Relaxed structures from a DFT study of SiH3SiH2 adsorbed on Si-terminated C54-TiSi2(111) precovered with 4.4 CH3CH(CH3)O per nm²

They can include metastable forms and reference structures, such as a clean host or a free molecule. Learned potentials proposed many of the starting structures, and made any amorphous part.

A slab (C18H47O6Si50Ti24), relaxed in rev-vdW-DF2 with the first 30 atoms held:
145
Lattice="11.8869 0 0 -3.2621 11.4608 0 0 0 25" pbc="T T F"
Si 0.07 2.651 6
Si 6.014 2.651 6
Si 2.945 6.471 6
Si 8.889 6.471 6
Si -0.123 10.292 6
Si 5.82 10.292 6
Si 3.042 1.896 6.934
Si 8.986 1.896 6.934
Si -0.026 5.716 6.934
Si 5.917 5.716 6.934
Si 2.849 9.536 6.934
Si 8.792 9.536 6.934
Ti 5.072 0.384 7.256
Ti 11.016 0.384 7.256
Ti 2.004 4.204 7.256
Ti 7.947 4.204 7.256
Ti -1.065 8.024 7.256
Ti 4.879 8.024 7.256
Ti -0.968 3.448 8.19
Ti 4.975 3.448 8.19
Ti 1.907 7.269 8.19
Ti 7.85 7.269 8.19
Ti -1.162 11.089 8.19
Ti 4.782 11.089 8.19
Si 1.062 1.936 8.512
Si 7.005 1.936 8.512
Si 3.937 5.757 8.512
Si 9.88 5.757 8.512
Si 0.868 9.577 8.512
Si 6.812 9.577 8.512
Si 4.026 1.193 9.445
Si 0.917 5.034 9.435
Si 6.861 5.006 9.436
Si -2.151 8.862 9.427
Si 9.936 1.208 9.457
Si 3.857 8.851 9.475
Si 2.918 3.442 9.707
Si 8.874 3.442 9.706
Si -0.159 7.306 9.697
Si 5.8 7.259 9.711
Si 2.75 11.06 9.733
Si 8.655 11.125 9.726
Si 2.836 6.496 10.53
Si 8.735 6.497 10.499
Si 5.887 2.701 10.552
Si -0.033 2.707 10.688
Si 5.752 10.369 10.681
Si -0.137 10.331 10.799
Ti 2.021 1.2 11.039
Ti -1.116 5.02 11.034
Ti 7.883 1.198 11.076
Ti 4.86 4.979 11.095
Ti 7.746 8.774 11.087
Ti 1.86 8.797 11.196
Ti 5.032 0.405 11.89
Ti 7.802 4.172 11.869
Ti -1.25 7.995 11.916
Ti 4.837 8.079 11.906
Ti 10.9 0.406 12.043
Ti 1.874 4.165 11.972
Si -2.256 10.383 11.96
Si 9.866 2.744 12.136
Si 0.823 6.505 12.071
Si 4 2.695 12.164
Si 6.714 6.464 12.167
Si 3.82 10.369 12.219
Si 9.035 6.265 12.826
Si 3.15 6.431 12.88
Si 6.295 2.421 13.107
Si 0.852 1.865 13.334
Si 6.379 9.399 13.467
Si 1.053 8.8 13.602
O 0.958 3.628 13.706
O 6.681 11.089 13.754
O -0.651 8.639 13.852
H -0.025 5.296 14.32
H 3.581 0.347 14.492
H 9.417 1.416 14.577
H 9.355 8.47 14.594
H 5.54 6.436 14.675
O 6.361 2.261 14.791
H 3.494 2.72 14.775
C 0.434 4.424 14.819
H 4.203 11.335 14.831
Si 2.657 1.477 14.904
H 10.479 3.292 14.932
C 9.567 0.393 14.963
H 8.252 4.182 14.952
C -1.529 8.57 15.037
O 6.954 8.903 14.961
H 2.32 5.448 15.138
H -1.829 10.683 15.147
O 1.447 8.7 15.204
H 5.768 4.189 15.262
H -1.379 6.434 15.293
H 7.798 7.064 15.361
H 3.46 9.131 15.417
H 11.633 0.691 15.514
C -0.618 3.666 15.597
C 5.017 11.356 15.567
C 6.377 3.378 15.702
C 1.569 4.883 15.711
C 5.668 6.92 15.652
C 6.97 7.696 15.74
H 4.826 7.605 15.801
C -1.466 9.87 15.794
C 7.802 3.87 15.908
C -1.228 7.348 15.883
H 2.12 11.22 15.91
C 10.693 0.353 15.969
C 2.552 9.08 16.043
H 5.156 10.361 16.011
H -0.174 2.823 16.144
H -0.446 10.084 16.13
H 2.066 4.036 16.199
H 8.421 3.066 16.337
H -1.078 4.34 16.335
H -0.202 7.375 16.267
H 7.566 10.795 16.348
H 7.977 0.595 16.359
H 5.63 6.149 16.437
H 1.166 5.539 16.496
H 7.828 4.729 16.598
H 2.905 7.031 16.705
H -1.927 7.318 16.733
H -2.126 9.825 16.671
C 2.248 10.432 16.666
H 10.456 1.018 16.814
H 4.729 2.561 16.839
C 5.746 2.935 17.012
C 2.706 8.022 17.127
C 7.247 8.092 17.188
Si 2.3 1.331 17.277
H 8.15 8.708 17.276
H 1.329 10.36 17.264
H 3.059 10.733 17.344
H 6.337 2.129 17.475
H 6.399 8.668 17.592
H 0.998 0.71 17.669
H 5.69 3.776 17.721
H 1.786 7.972 17.73
H 7.377 7.192 17.808
H 3.538 8.287 17.797
H 2.305 2.7 17.886
H 3.367 0.562 17.987

A slab (C18H47O6Si50Ti24), relaxed in rev-vdW-DF2 with the first 30 atoms held:
145
Lattice="11.8869 0 0 -3.2621 11.4608 0 0 0 25" pbc="T T F"
Si 0.07 2.651 6
Si 6.014 2.651 6
Si 2.945 6.471 6
Si 8.889 6.471 6
Si -0.123 10.292 6
Si 5.82 10.292 6
Si 3.042 1.896 6.934
Si 8.986 1.896 6.934
Si -0.026 5.716 6.934
Si 5.917 5.716 6.934
Si 2.849 9.536 6.934
Si 8.792 9.536 6.934
Ti 5.072 0.384 7.256
Ti 11.016 0.384 7.256
Ti 2.004 4.204 7.256
Ti 7.947 4.204 7.256
Ti -1.065 8.024 7.256
Ti 4.879 8.024 7.256
Ti -0.968 3.448 8.19
Ti 4.975 3.448 8.19
Ti 1.907 7.269 8.19
Ti 7.85 7.269 8.19
Ti -1.162 11.089 8.19
Ti 4.782 11.089 8.19
Si 1.062 1.936 8.512
Si 7.005 1.936 8.512
Si 3.937 5.757 8.512
Si 9.88 5.757 8.512
Si 0.868 9.577 8.512
Si 6.812 9.577 8.512
Si 3.959 1.218 9.433
Si 9.896 1.211 9.437
Si 0.958 5.04 9.431
Si 6.9 5.052 9.441
Si 3.775 8.857 9.441
Si -2.179 8.819 9.47
Si 2.927 3.462 9.69
Si 8.867 3.468 9.696
Si -0.154 7.249 9.72
Si 5.775 7.27 9.736
Si 8.644 11.109 9.748
Si 2.701 11.131 9.771
Si -0.345 10.272 10.406
Si -0.062 2.655 10.49
Si 5.928 2.696 10.519
Si 5.694 10.368 10.557
Si 2.864 6.54 10.694
Si 8.786 6.551 10.696
Ti -1.062 4.968 11.028
Ti 4.882 4.966 11.054
Ti 1.74 8.836 11.051
Ti 7.676 8.86 11.123
Ti 1.989 1.146 11.155
Ti 7.943 1.181 11.15
Ti 1.933 4.26 11.83
Ti 7.892 4.31 11.857
Ti 10.873 0.435 11.957
Ti -1.195 7.951 11.962
Ti 4.747 7.984 11.974
Si 3.776 10.315 12.149
Si 3.84 2.722 12.21
Si 0.877 6.525 12.173
Si 6.829 6.568 12.213
Si 9.75 2.737 12.25
Ti 5.082 0.427 12.38
Si -2.39 10.241 12.437
Si -0.004 10.164 12.669
Si 0.17 2.791 12.803
Si 6.136 2.861 12.863
Si 6.024 10.158 13.099
Si 3.041 5.575 13.583
Si 9.066 5.593 13.602
O -1.999 7.095 13.775
O 3.817 7.098 13.758
H 11.08 0.654 14.016
O 5.157 0.283 14.185
Si 0.558 0.033 14.392
H 1.538 1.175 14.426
H -1.548 8.854 14.685
H 4.187 8.868 14.68
H 9.305 1.507 14.763
O 6.098 10.18 14.812
H 1.774 8.373 14.892
C -1.918 7.878 15.038
C 3.868 7.876 15.026
H 7.948 8.69 15.006
H 4.337 11.236 15.005
H 0.476 4.407 15.068
H 2.656 3.082 15.234
O 3.076 5.112 15.178
O 9.175 5.17 15.201
H 8.312 3.31 15.347
H 5.889 7.252 15.339
H 6.466 4.942 15.427
H -0.004 6.968 15.401
C 5.172 0.199 15.586
C 2.489 8.003 15.643
C 8.592 8.062 15.637
H 0.218 10.308 15.649
C 5.277 11.094 15.572
C 9.183 0.996 15.729
H 6.596 1.819 15.752
H 4.895 2.313 15.827
C 2.474 3.988 15.847
H 8.103 7.098 15.796
H 3.071 0.571 15.892
C 4.95 7.287 15.907
H 2.636 10.879 15.871
C 0.976 4.189 16.022
C 8.437 4.21 15.969
C -0.881 7.292 15.976
C 5.61 1.543 16.145
H 2.134 7.051 16.051
C 0.549 11.249 16.114
H 10.16 0.934 16.225
H 4.679 6.278 16.232
C 7.059 4.738 16.331
H 8.539 1.602 16.371
H 0.532 3.273 16.44
H -1.27 6.436 16.536
H 2.519 8.732 16.467
H 8.684 8.534 16.625
H 0.78 5.017 16.722
H -0.559 8.072 16.685
Si -2.83 11.143 16.75
H 5.121 7.911 16.792
H 6.523 3.988 16.93
H 7.13 5.657 16.931
H 4.262 9.685 16.917
H 10.243 3.498 16.95
C 4.962 10.523 16.953
H 4.24 3.831 17.114
H 5.65 1.523 17.246
C 3.149 3.862 17.207
C 9.261 3.911 17.213
H -1.715 10.276 17.235
H 0.59 11.099 17.204
H 7.813 10.589 17.343
H 0.653 1.039 17.36
H 5.882 10.185 17.448
H 4.51 11.307 17.58
H 2.812 2.947 17.717
H 2.882 4.727 17.836
H 9.413 4.838 17.787
H 8.742 3.193 17.866

A slab (C18H47O6Si50Ti24), relaxed in rev-vdW-DF2 with the first 30 atoms held:
145
Lattice="11.8869 0 0 -3.2621 11.4608 0 0 0 25" pbc="T T F"
Si 0.07 2.651 6
Si 6.014 2.651 6
Si 2.945 6.471 6
Si 8.889 6.471 6
Si -0.123 10.292 6
Si 5.82 10.292 6
Si 3.042 1.896 6.934
Si 8.986 1.896 6.934
Si -0.026 5.716 6.934
Si 5.917 5.716 6.934
Si 2.849 9.536 6.934
Si 8.792 9.536 6.934
Ti 5.072 0.384 7.256
Ti 11.016 0.384 7.256
Ti 2.004 4.204 7.256
Ti 7.947 4.204 7.256
Ti -1.065 8.024 7.256
Ti 4.879 8.024 7.256
Ti -0.968 3.448 8.19
Ti 4.975 3.448 8.19
Ti 1.907 7.269 8.19
Ti 7.85 7.269 8.19
Ti -1.162 11.089 8.19
Ti 4.782 11.089 8.19
Si 1.062 1.936 8.512
Si 7.005 1.936 8.512
Si 3.937 5.757 8.512
Si 9.88 5.757 8.512
Si 0.868 9.577 8.512
Si 6.812 9.577 8.512
Si 0.917 5.021 9.441
Si 6.847 4.995 9.447
Si 3.781 8.824 9.438
Si -2.151 8.854 9.439
Si 4.024 1.215 9.455
Si 9.954 1.222 9.453
Si 2.932 3.448 9.747
Si 8.851 3.452 9.743
Si -0.149 7.273 9.716
Si 5.797 7.259 9.685
Si 2.737 11.091 9.695
Si 8.67 11.11 9.746
Si 8.764 6.527 10.548
Si -0.251 10.3 10.503
Si 5.709 10.363 10.537
Si 2.803 6.507 10.553
Si -0.005 2.706 10.686
Si 5.926 2.714 10.71
Ti 2.016 1.155 11.122
Ti 7.939 1.161 11.059
Ti -1.113 5.018 11.055
Ti 4.829 5.031 11.107
Ti 1.802 8.809 11.112
Ti 7.716 8.809 11.056
Ti 4.761 7.988 11.849
Ti 5.029 0.431 11.879
Ti -1.153 8.036 11.945
Ti 10.918 0.424 12.006
Ti 7.794 4.124 12.012
Ti 1.892 4.196 11.994
Si 9.904 2.705 12.146
Si 3.959 2.71 12.184
Si 0.891 6.542 12.152
Si 6.806 6.524 12.166
Si -2.272 10.312 12.151
Si 3.757 10.336 12.183
Si 6.091 9.919 12.84
Si 0.071 10.283 12.828
Si 9.14 6.146 12.883
Si 3.161 6.411 13.106
Si 0.715 1.919 13.377
Si 6.252 1.67 13.671
O 6.863 3.29 13.823
O 0.957 3.637 13.768
O -1.849 7.239 13.888
O 6.93 10.865 13.989
H 10.39 4.331 14.55
H 6.578 5.174 14.556
H 0.763 5.489 14.582
H 4.394 4.087 14.65
H 9.163 1.729 14.847
O 3.172 6.399 14.802
H 9.286 8.954 14.761
C 0.63 4.457 14.948
H 2.242 10.151 14.893
C 6.525 4.158 14.983
H 5.619 7.563 14.956
H -1.317 10.95 15.018
C -2.157 7.999 15.101
H 3.303 8.438 15.113
H -0.102 8.686 15.128
O 6.554 1.208 15.24
Si 1.814 0.96 15.29
H 3.21 1.514 15.319
H 5.331 10.77 15.288
C 6.375 11.127 15.315
C -0.797 4.259 15.395
H 7.802 7.056 15.446
C 5.112 3.91 15.463
C 9.684 1.14 15.612
H 10.736 1.452 15.643
C 3.561 7.5 15.639
H 0.986 11.187 15.603
H 8.573 4.169 15.665
H 4.98 2.893 15.849
H 2.633 4.27 15.764
C -0.842 8.246 15.814
C 1.938 10.68 15.806
H -0.933 3.294 15.896
C 5.057 7.501 15.902
C 8.753 7.233 15.969
C 7.569 4.005 16.07
C 1.592 4.2 16.086
H -1.039 5.045 16.125
H 7.147 9.255 16.066
C 6.246 0.223 16.242
H -0.439 7.296 16.198
H 4.876 4.611 16.274
H 9.179 6.264 16.258
C 7.181 10.319 16.313
H 8.233 10.641 16.291
H 5.366 6.594 16.442
H 3.929 11.148 16.443
H 7.527 3.003 16.509
H 1.404 3.218 16.539
H 5.317 8.369 16.525
H 9.229 1.347 16.593
H 1.774 9.946 16.608
H -0.989 8.936 16.659
H 1.704 7.423 16.77
H 7.384 4.749 16.86
H 1.422 4.953 16.868
C 2.787 7.416 16.947
H 8.547 7.798 16.89
H 6.795 10.461 17.335
H 4.86 1.427 17.421
C 5.83 0.92 17.536
H 3.05 6.492 17.485
Si 1.281 0.962 17.611
H 3.041 8.268 17.596
H 6.577 1.656 17.861
H -0.051 1.541 17.978
H -1.956 11.019 18.144
H 5.723 0.166 18.332
H 2.313 1.735 18.376

A slab (C18H47O6Si50Ti24), relaxed in rev-vdW-DF2 with the first 30 atoms held:
145
Lattice="11.8869 0 0 -3.2621 11.4608 0 0 0 25" pbc="T T F"
Si 0.07 2.651 6
Si 6.014 2.651 6
Si 2.945 6.471 6
Si 8.889 6.471 6
Si -0.123 10.292 6
Si 5.82 10.292 6
Si 3.042 1.896 6.934
Si 8.986 1.896 6.934
Si -0.026 5.716 6.934
Si 5.917 5.716 6.934
Si 2.849 9.536 6.934
Si 8.792 9.536 6.934
Ti 5.072 0.384 7.256
Ti 11.016 0.384 7.256
Ti 2.004 4.204 7.256
Ti 7.947 4.204 7.256
Ti -1.065 8.024 7.256
Ti 4.879 8.024 7.256
Ti -0.968 3.448 8.19
Ti 4.975 3.448 8.19
Ti 1.907 7.269 8.19
Ti 7.85 7.269 8.19
Ti -1.162 11.089 8.19
Ti 4.782 11.089 8.19
Si 1.062 1.936 8.512
Si 7.005 1.936 8.512
Si 3.937 5.757 8.512
Si 9.88 5.757 8.512
Si 0.868 9.577 8.512
Si 6.812 9.577 8.512
Si 4.029 1.213 9.45
Si 9.948 1.21 9.45
Si 0.923 5.03 9.44
Si 6.85 5 9.448
Si -2.163 8.848 9.447
Si 3.793 8.836 9.453
Si 2.935 3.447 9.748
Si 8.845 3.45 9.742
Si -0.155 7.275 9.711
Si 5.811 7.266 9.711
Si 2.744 11.093 9.699
Si 8.678 11.1 9.733
Si 2.822 6.529 10.546
Si -0.26 10.282 10.492
Si 8.749 6.547 10.559
Si 5.686 10.326 10.563
Si 0.006 2.719 10.669
Si 5.938 2.71 10.71
Ti -1.116 5.021 11.045
Ti 2.036 1.147 11.105
Ti 7.957 1.146 11.073
Ti 4.84 5.034 11.119
Ti 1.802 8.813 11.13
Ti 7.712 8.834 11.119
Ti 5.019 0.424 11.867
Ti 10.89 0.415 11.915
Ti 4.781 8.037 11.869
Ti -1.168 8.051 11.944
Ti 7.786 4.127 12.028
Ti 1.885 4.182 12.001
Si 9.905 2.705 12.113
Si 0.877 6.533 12.132
Si 3.971 2.706 12.178
Si 6.799 6.548 12.218
Si -2.32 10.341 12.22
Si 3.763 10.334 12.234
Si 0.027 10.312 12.813
Si 9.144 6.137 12.881
Si 3.14 6.395 13.073
Si 6.065 10.128 13.112
Si 0.695 1.833 13.361
Si 6.339 1.616 13.613
O 0.958 3.568 13.745
O 6.883 3.255 13.818
O -1.845 7.25 13.86
H 10.347 4.238 14.528
H 6.56 5.096 14.633
H 0.66 5.412 14.562
H 10.187 1.174 14.708
H 4.395 3.947 14.719
O 3.097 6.409 14.76
H -2.508 8.962 14.805
O 6.173 9.968 14.796
C 0.583 4.373 14.924
H 5.643 7.238 14.909
H 1.8 10.3 14.85
C 6.536 4.064 15.019
H -1.142 10.924 14.969
C -2.109 7.976 15.105
H 3.447 8.423 15.115
H -0.023 8.56 15.131
Si 1.894 0.926 15.23
O 6.659 1.113 15.16
H 3.247 1.568 15.21
C -0.831 4.078 15.353
H 7.784 7.186 15.448
H 8.058 10.583 15.401
C 5.136 3.75 15.506
C 3.609 7.449 15.618
C 9.918 0.731 15.679
H 10.955 3.046 15.709
H 8.591 4.032 15.675
H 2.593 4.291 15.737
H 4.078 10.719 15.729
C 7 10.715 15.712
H 8.846 0.894 15.827
H 5.046 2.71 15.842
C -0.777 8.134 15.811
C 8.765 7.227 15.943
C 5.093 7.263 15.863
C 1.929 10.713 15.86
C 3.265 11.412 16.009
C 7.59 3.889 16.093
C 1.559 4.17 16.064
H 9.114 6.204 16.136
H 1.108 11.416 16.056
H -1.095 4.748 16.186
H -0.416 7.154 16.161
H 4.897 4.396 16.362
H 5.278 6.332 16.416
H 5.479 8.103 16.446
H 10.467 1.257 16.473
H 7.533 2.889 16.537
H 1.42 3.184 16.527
H 1.859 9.892 16.586
H -0.883 8.804 16.679
H 1.355 4.925 16.837
H 1.758 7.52 16.765
H 7.428 4.638 16.884
C 2.838 7.411 16.93
H 8.646 7.73 16.913
C 6.814 10.152 17.116
H 7.118 9.101 17.181
H 3.021 6.458 17.45
H 5.76 10.229 17.422
C 6.708 0.418 17.452
Si 1.435 0.855 17.56
H 7.668 0.928 17.608
H 3.176 8.225 17.591
H 5.896 1.107 17.732
H 7.417 10.726 17.833
H 0.215 1.58 18.038
H -1.964 10.891 18.009
H 3.406 11.013 18.13
H 2.599 1.439 18.303

A slab (C18H42O6Si48Ti24), relaxed in rev-vdW-DF2 with the first 30 atoms held:
138
Lattice="11.8869 0 0 -3.2621 11.4608 0 0 0 25" pbc="T T F"
Si 0.07 2.651 6
Si 6.014 2.651 6
Si 2.945 6.471 6
Si 8.889 6.471 6
Si -0.123 10.292 6
Si 5.82 10.292 6
Si 3.042 1.896 6.934
Si 8.986 1.896 6.934
Si -0.026 5.716 6.934
Si 5.917 5.716 6.934
Si 2.849 9.536 6.934
Si 8.792 9.536 6.934
Ti 5.072 0.384 7.256
Ti 11.016 0.384 7.256
Ti 2.004 4.204 7.256
Ti 7.947 4.204 7.256
Ti -1.065 8.024 7.256
Ti 4.879 8.024 7.256
Ti -0.968 3.448 8.19
Ti 4.975 3.448 8.19
Ti 1.907 7.269 8.19
Ti 7.85 7.269 8.19
Ti -1.162 11.089 8.19
Ti 4.782 11.089 8.19
Si 1.062 1.936 8.512
Si 7.005 1.936 8.512
Si 3.937 5.757 8.512
Si 9.88 5.757 8.512
Si 0.868 9.577 8.512
Si 6.812 9.577 8.512
Si 4.023 1.211 9.447
Si 9.932 1.2 9.431
Si 0.932 5.037 9.447
Si 6.853 5.006 9.45
Si -2.158 8.842 9.457
Si 3.794 8.834 9.45
Si 2.927 3.444 9.731
Si 8.848 3.455 9.738
Si -0.147 7.281 9.73
Si 5.813 7.267 9.715
Si 2.748 11.092 9.699
Si 8.662 11.098 9.703
Si 2.813 6.53 10.546
Si -0.248 10.284 10.529
Si -0.011 2.737 10.6
Si 8.751 6.545 10.572
Si 5.681 10.318 10.575
Si 5.944 2.706 10.701
Ti 7.971 1.148 11.089
Ti 2.003 1.15 11.068
Ti -1.1 5.027 11.084
Ti 4.832 5.027 11.112
Ti 1.808 8.813 11.135
Ti 7.712 8.836 11.12
Ti 10.867 0.342 11.885
Ti 5 0.408 11.853
Ti 4.793 8.056 11.869
Ti 7.798 4.138 12.017
Ti 1.941 4.225 11.963
Ti -1.171 8.037 11.965
Si 3.97 2.688 12.162
Si 9.925 2.709 12.161
Si 0.895 6.534 12.199
Si 6.801 6.548 12.23
Si -2.268 10.338 12.189
Si 3.754 10.336 12.231
Si 0.404 2.195 12.934
Si 9.172 6.113 12.895
Si 0.069 10.286 12.873
Si 3.216 6.323 13.038
Si 6.024 10.203 13.176
Si 6.239 1.688 13.567
O 6.861 3.274 13.81
O 1.217 3.416 13.839
O -1.956 7.292 13.927
H 6.654 5.114 14.646
H 8.579 8.716 14.598
O 3.395 6.335 14.717
H 9.74 1.352 14.797
H 4.441 3.914 14.802
H -0.458 5.311 14.796
H 3.619 8.395 14.941
O 6.075 10.104 14.875
H 2.455 10.638 14.94
C 6.594 4.083 15.031
C 9.302 8.01 15.046
O 6.389 1.137 15.134
H 1.219 7.783 15.137
H -0.908 9.385 15.138
C 1.122 3.894 15.223
H 7.987 10.869 15.177
H 3.747 0.697 15.287
H 1.885 4.686 15.279
H -1.032 3.711 15.353
H 7.702 6.598 15.444
C -0.252 4.477 15.482
C 3.324 7.514 15.546
C 5.202 3.865 15.593
H 8.68 3.963 15.594
C 6.994 10.888 15.674
C 2.489 11.436 15.709
C 9.79 0.871 15.786
C -1.509 8.754 15.809
H 2.504 2.389 15.926
C 8.596 7.004 15.934
H 0.788 1.912 16.049
C 7.689 3.817 16.045
C 1.883 7.678 16.008
C 4.329 0.308 16.136
H 5.129 2.912 16.126
H 8.791 0.917 16.235
C 1.494 2.752 16.151
H 9.284 6.181 16.175
H 4.985 4.682 16.293
H 5.328 7.219 16.302
H -0.841 8.047 16.322
H 10.485 1.446 16.419
H 7.613 2.788 16.416
H -0.305 4.855 16.516
H 4.289 10.569 16.534
H 0.563 10.861 16.503
H 1.567 6.793 16.584
H 1.763 8.565 16.646
H -1.977 9.405 16.563
C 4.308 7.351 16.692
H 7.584 4.509 16.894
H 8.288 7.471 16.879
C 3.338 10.984 16.885
H 4.329 1.05 16.95
H 7.29 9.169 16.966
C 7.101 10.244 17.05
H 1.473 3.096 17.197
H 4.04 6.476 17.307
H 4.302 8.242 17.337
H 2.81 10.215 17.466
H 6.795 0.376 17.555
H 6.17 10.382 17.62
H 7.92 10.707 17.623
